Relaxed structures: Fm-3m Pt(111) on Pmn21 Ag3AsS4(010)

14 cells of Pt(111) on 2 of Ag3AsS4(010), with [2-31] along [100]; the film is strained by +4.9% and +2.9% in the plane and −4.5% along its normal. The learned potential PET-MAD placed the film on the substrate, for up to three pairs of terminations. DFT then relaxed up to 6 Å on each side of the interface, with the rest of the substrate held and the rest of the film rigid, and the same atoms of each slab alone.

The interface (Ag48As16Pt84S64), relaxed in r2SCAN+rVV10:
212
Lattice="0 7.7247 0 -13.1156 0 0 0 0 51.84" pbc="T T F"
S -7.006 2.111 6.548
S -0.448 2.111 6.548
S -7.008 5.625 6.559
S -0.451 5.625 6.559
Ag -9.213 1.764 7.511
Ag -2.655 1.764 7.511
Ag -9.219 5.954 7.518
Ag -2.661 5.954 7.518
S -10.706 3.859 7.615
S -4.148 3.859 7.615
As -12.898 3.866 7.676
As -6.34 3.866 7.676
Ag -6.728 0.009 7.968
Ag -0.17 0.009 7.968
S -10.635 0.001 8.486
S -4.078 0.001 8.486
S -7.22 3.863 9.714
S -0.662 3.863 9.714
Ag -9.827 3.86 10.022
Ag -3.269 3.86 10.022
S -7.457 7.723 10.417
S -0.9 7.723 10.417
As -9.646 0 10.45
As -3.088 0 10.45
Ag -12.779 2.116 11.214
Ag -6.221 2.116 11.214
Ag -12.779 5.609 11.214
Ag -6.221 5.609 11.214
S -10.326 1.781 11.52
S -3.768 1.781 11.52
S -10.326 5.944 11.52
S -3.768 5.944 11.52
S -7.047 2.081 13.647
S -0.49 2.081 13.647
S -7.047 5.644 13.647
S -0.49 5.644 13.647
Ag -9.5 1.747 13.953
Ag -2.942 1.747 13.953
Ag -9.5 5.978 13.953
Ag -2.942 5.978 13.953
As -12.928 3.862 14.749
As -6.37 3.862 14.749
S -10.744 3.862 14.755
S -4.186 3.862 14.755
Ag -6.582 0 15.009
Ag -0.025 0 15.009
S -10.563 0 15.392
S -4.005 0 15.392
S -7.284 3.862 16.741
S -0.726 3.862 16.741
Ag -9.861 3.862 17.124
Ag -3.303 3.862 17.124
As -9.649 0 17.384
S -7.465 0 17.378
As -3.091 0 17.384
S -0.907 0 17.378
Ag -12.779 2.116 18.18
Ag -6.221 2.116 18.18
Ag -12.779 5.609 18.18
Ag -6.221 5.609 18.18
S -10.326 1.781 18.486
S -3.768 1.781 18.486
S -10.326 5.944 18.486
S -3.768 5.944 18.486
S -7.047 2.081 20.613
S -0.49 2.081 20.613
S -7.047 5.644 20.613
S -0.49 5.644 20.613
Ag -9.5 1.747 20.919
Ag -2.942 1.747 20.919
Ag -9.5 5.978 20.919
Ag -2.942 5.978 20.919
As -12.928 3.862 21.716
S -10.744 3.862 21.721
As -6.37 3.862 21.716
S -4.186 3.862 21.721
Ag -6.582 0 21.976
Ag -0.025 0 21.976
S -10.563 0 22.358
S -4.005 0 22.358
S -7.284 3.862 23.708
S -0.726 3.862 23.708
Ag -9.861 3.862 24.09
Ag -3.303 3.862 24.09
S -7.465 0 24.345
S -0.907 0 24.345
As -9.649 0 24.35
As -3.091 0 24.35
Ag -12.779 2.116 25.147
Ag -6.221 2.116 25.147
Ag -12.779 5.609 25.147
Ag -6.221 5.609 25.147
S -10.326 1.781 25.453
S -3.768 1.781 25.453
S -10.326 5.944 25.453
S -3.768 5.944 25.453
S -7.047 2.081 27.58
S -0.49 2.081 27.58
S -7.047 5.644 27.58
S -0.49 5.644 27.58
Ag -2.966 2.357 27.791
Ag -9.584 2.111 27.903
Ag -9.528 5.305 27.878
Ag -3.009 5.745 27.878
Ag -6.043 7.715 28.578
As -12.996 3.861 28.731
As -6.446 3.866 28.752
S -10.471 7.572 28.759
Ag -12.969 0.001 28.868
S -3.658 0.196 29.057
S -4.271 3.937 29.189
S -10.869 3.824 29.371
S -1.208 3.987 30.481
S -7.626 0.037 30.592
As -9.72 0.672 30.612
S -7.359 3.851 30.767
As -3.042 7.138 31.019
S -0.923 0.026 31.108
Ag -3.706 3.479 31.649
Ag -9.543 3.709 32.106
Ag -7.431 6.001 32.239
Ag -7.009 1.741 32.27
Ag -1.003 2.308 32.253
Ag -0.558 5.537 32.303
S -4.092 1.113 32.707
S -10.484 6.595 33.024
S -11.492 1.867 33.111
S -4.84 5.45 33.054
Pt -9.982 0.665 34.358
Pt -2.654 1.676 34.427
Pt -3.412 4.298 34.373
Pt -9.084 5.461 34.392
Pt -4.546 7.276 34.4
Pt -7.287 0.019 34.503
Pt -13.091 1.059 34.508
Pt -5.454 2.249 34.473
Pt -8.257 2.768 34.511
Pt -11.105 3.612 34.459
Pt -0.751 3.914 34.521
Pt -6.431 4.824 34.507
Pt -12.177 6.174 34.467
Pt -1.823 6.639 34.556
Pt -11.695 0.061 36.683
Pt -1.426 0.587 36.698
Pt -4.234 1.055 36.692
Pt -7.043 1.675 36.693
Pt -9.868 2.226 36.652
Pt -12.624 2.8 36.68
Pt -2.345 3.296 36.654
Pt -5.156 3.828 36.703
Pt -7.989 4.469 36.663
Pt -10.757 5.032 36.682
Pt -0.453 5.578 36.689
Pt -3.348 6.024 36.678
Pt -6.095 6.609 36.667
Pt -8.921 7.204 36.652
Pt -5.811 0.549 38.841
Pt -8.619 1.109 38.84
Pt -11.415 1.681 38.85
Pt -1.104 2.216 38.842
Pt -3.913 2.744 38.839
Pt -9.553 3.873 38.849
Pt -12.349 4.44 38.835
Pt -2.045 4.946 38.838
Pt -4.875 5.5 38.83
Pt -7.682 6.069 38.847
Pt -2.999 7.701 38.849
Pt -6.761 3.316 38.85
Pt -10.476 6.652 38.85
Pt -0.185 7.191 38.85
Pt -10.185 0.543 40.987
Pt -12.995 1.095 40.987
Pt -2.69 1.647 40.987
Pt -5.5 2.199 40.987
Pt -8.311 2.75 40.987
Pt -11.121 3.302 40.987
Pt -0.816 3.854 40.987
Pt -3.627 4.406 40.987
Pt -6.437 4.957 40.987
Pt -9.248 5.509 40.987
Pt -12.058 6.061 40.987
Pt -1.753 6.613 40.987
Pt -4.564 7.164 40.987
Pt -7.374 7.716 40.987
Pt -1.449 0.535 43.132
Pt -4.259 1.087 43.132
Pt -7.07 1.638 43.132
Pt -9.88 2.19 43.132
Pt -12.691 2.742 43.132
Pt -2.386 3.294 43.132
Pt -5.196 3.845 43.132
Pt -8.007 4.397 43.132
Pt -10.817 4.949 43.132
Pt -0.512 5.501 43.132
Pt -3.323 6.053 43.132
Pt -6.133 6.604 43.132
Pt -8.944 7.156 43.132
Pt -11.754 7.708 43.132
Pt -5.83 0.526 45.312
Pt -8.64 1.078 45.312
Pt -11.451 1.629 45.312
Pt -1.146 2.181 45.312
Pt -3.956 2.733 45.312
Pt -6.767 3.285 45.312
Pt -9.577 3.837 45.312
Pt -12.388 4.388 45.312
Pt -2.083 4.94 45.312
Pt -4.893 5.492 45.312
Pt -7.704 6.044 45.312
Pt -10.514 6.595 45.312
Pt -0.209 7.147 45.312
Pt -3.019 7.699 45.312

The strained slab of Fm-3m Pt(111) alone (Pt84), relaxed in r2SCAN+rVV10:
84
Lattice="0 7.7247 0 -13.1156 0 0 0 0 24" pbc="T T F"
Pt -7.346 0.048 6.622
Pt -10.155 0.6 6.622
Pt -12.966 1.152 6.623
Pt -2.661 1.702 6.623
Pt -5.471 2.253 6.622
Pt -8.282 2.803 6.622
Pt -11.091 3.354 6.622
Pt -0.786 3.91 6.622
Pt -3.598 4.46 6.622
Pt -6.41 5.011 6.623
Pt -9.219 5.565 6.623
Pt -12.027 6.113 6.622
Pt -1.722 6.666 6.623
Pt -4.536 7.221 6.623
Pt -11.723 0.029 8.803
Pt -1.418 0.582 8.803
Pt -4.228 1.134 8.804
Pt -7.039 1.685 8.805
Pt -9.85 2.236 8.805
Pt -12.66 2.789 8.805
Pt -2.354 3.341 8.804
Pt -5.165 3.893 8.804
Pt -7.977 4.443 8.804
Pt -10.786 4.994 8.804
Pt -0.481 5.548 8.805
Pt -3.292 6.1 8.803
Pt -6.103 6.651 8.803
Pt -8.913 7.202 8.804
Pt -2.984 0.017 10.938
Pt -5.794 0.568 10.938
Pt -8.605 1.119 10.938
Pt -11.416 1.671 10.938
Pt -1.111 2.224 10.938
Pt -3.92 2.776 10.938
Pt -6.731 3.327 10.938
Pt -9.542 3.879 10.938
Pt -12.353 4.431 10.938
Pt -2.047 4.983 10.938
Pt -4.857 5.535 10.938
Pt -7.668 6.085 10.938
Pt -10.479 6.638 10.938
Pt -0.174 7.19 10.938
Pt -7.37 0.006 13.075
Pt -10.18 0.558 13.075
Pt -12.991 1.109 13.075
Pt -2.686 1.661 13.075
Pt -5.496 2.213 13.075
Pt -8.307 2.765 13.075
Pt -11.117 3.317 13.075
Pt -0.812 3.868 13.075
Pt -3.622 4.42 13.075
Pt -6.433 4.972 13.075
Pt -9.243 5.524 13.075
Pt -12.054 6.075 13.075
Pt -1.749 6.627 13.075
Pt -4.559 7.179 13.075
Pt -1.444 0.549 15.22
Pt -4.255 1.101 15.22
Pt -7.066 1.653 15.22
Pt -9.876 2.205 15.22
Pt -12.686 2.756 15.22
Pt -2.381 3.308 15.22
Pt -5.192 3.86 15.22
Pt -8.002 4.412 15.22
Pt -10.813 4.963 15.22
Pt -0.508 5.515 15.22
Pt -3.318 6.067 15.22
Pt -6.129 6.619 15.22
Pt -8.939 7.17 15.22
Pt -11.75 7.722 15.22
Pt -5.826 0.54 17.4
Pt -8.636 1.092 17.4
Pt -11.447 1.644 17.4
Pt -1.141 2.196 17.4
Pt -3.952 2.748 17.4
Pt -6.762 3.299 17.4
Pt -9.573 3.851 17.4
Pt -12.383 4.403 17.4
Pt -2.078 4.955 17.4
Pt -4.889 5.506 17.4
Pt -7.699 6.058 17.4
Pt -10.51 6.61 17.4
Pt -0.205 7.162 17.4
Pt -3.015 7.713 17.4
